Relaxed structures from a DFT study of the aqueous cleavage of the Si-H bond of SiHF2-H by HF2⁻; 3 further explicit waters

They can include metastable forms and fragments. Learned potentials proposed many of the starting structures.

The reactants' complex (4 F, 9 H, 3 O and 1 Si atoms, charge -1, singlet), relaxed in B3LYP-D4 in a continuum of water:
17
pbc="F F F"
F -1.762 1.407 -2.517
Si -1.278 0.46 -1.28
F -2.066 -0.917 -1.658
H 0.148 0.221 -1.478
F 1.275 2.59 1.219
F -0.004 2.725 -0.677
O 1.272 0.189 2.249
O 0.707 -3.024 -0.994
O -0.465 -1.164 0.677
H -1.9 0.999 -0.076
H 0.604 2.664 0.222
H 2.17 -0.164 2.159
H 1.311 1.107 1.867
H 0.729 -2.573 -1.851
H 0.288 -2.371 -0.385
H -1.196 -1.457 1.242
H 0.168 -0.691 1.282

The products' complex (4 F, 9 H, 3 O and 1 Si atoms, charge -1, singlet), relaxed in B3LYP-D4 in a continuum of water:
17
pbc="F F F"
F 1.082 2.12 1.97
Si -0.084 0.891 1.973
F -0.937 1.688 0.809
H 3.064 1.006 -1.127
F 1.016 -0.179 1.399
F -1.276 -0.36 1.941
O -0.749 1.312 -2.053
O -1.135 -2.358 0.079
O 0.388 -1.223 -1.916
H -0.343 1.087 3.408
H 1.271 -1.094 -1.537
H -0.85 1.534 -1.112
H 2.303 1.022 -1.12
H -1.243 -1.659 0.758
H -2.033 -2.544 -0.236
H -0.135 -1.658 -1.198
H -0.339 0.416 -2.039

An intermediate (4 F, 9 H, 3 O and 1 Si atoms, charge -1, singlet), relaxed in B3LYP-D4 in a continuum of water:
17
pbc="F F F"
F -0.287 -1.012 -2.223
Si 0.327 -1.703 -0.731
F 0.908 -2.37 0.773
H 0.413 -3.03 -1.375
F -1.115 -1.333 0.009
F 0.397 1.89 1.935
O 1.23 -0.62 2.913
O -0.651 1.684 -2.196
O -1.397 1.453 0.387
H 1.372 -0.659 -0.681
H -1.53 0.486 0.397
H 1.118 -1.24 2.165
H 0.95 0.247 2.561
H -0.471 0.726 -2.318
H 0.205 2.12 -2.33
H -0.36 1.716 1.263
H -1.111 1.644 -0.549

An intermediate (4 F, 9 H, 3 O and 1 Si atoms, charge -1, singlet), relaxed in B3LYP-D4 in a continuum of water:
17
pbc="F F F"
F -0.226 1.664 2.773
Si 0.519 0.441 1.801
F -1.078 -0.346 1.541
H 0.282 1.246 0.54
F 2.094 1.154 1.975
F 1.272 -0.88 0.732
O 0.375 1.337 -2.047
O -2.013 -1.494 -0.628
O 0.349 -1.195 -1.545
H 0.749 -0.467 2.972
H 0.794 -1.115 -0.619
H 1.216 1.698 -2.374
H 0.374 1.523 -1.081
H -1.767 -1.035 0.218
H -2.681 -0.929 -1.048
H -0.641 -1.362 -1.308
H 0.384 -0.24 -1.902

An intermediate (4 F, 9 H, 3 O and 1 Si atoms, charge -1, singlet), relaxed in B3LYP-D4 in a continuum of water:
17
pbc="F F F"
F 2.422 1.988 -2.341
Si 1.07 1.089 -1.848
F 1.497 1.157 -0.26
H 1.487 -0.127 -2.569
F -2.098 1.309 0.21
F -1.425 0.938 2.366
O 0.134 -2.16 -0.068
O -0.491 0.062 -1.328
O 0.185 -1.207 2.475
H 0.104 2.106 -2.301
H -1.753 1.124 1.335
H 0.158 -1.866 0.881
H -0.54 -2.855 -0.107
H -0.293 -0.817 -0.875
H -1.149 0.549 -0.741
H -0.379 -0.396 2.463
H 1.072 -0.894 2.708
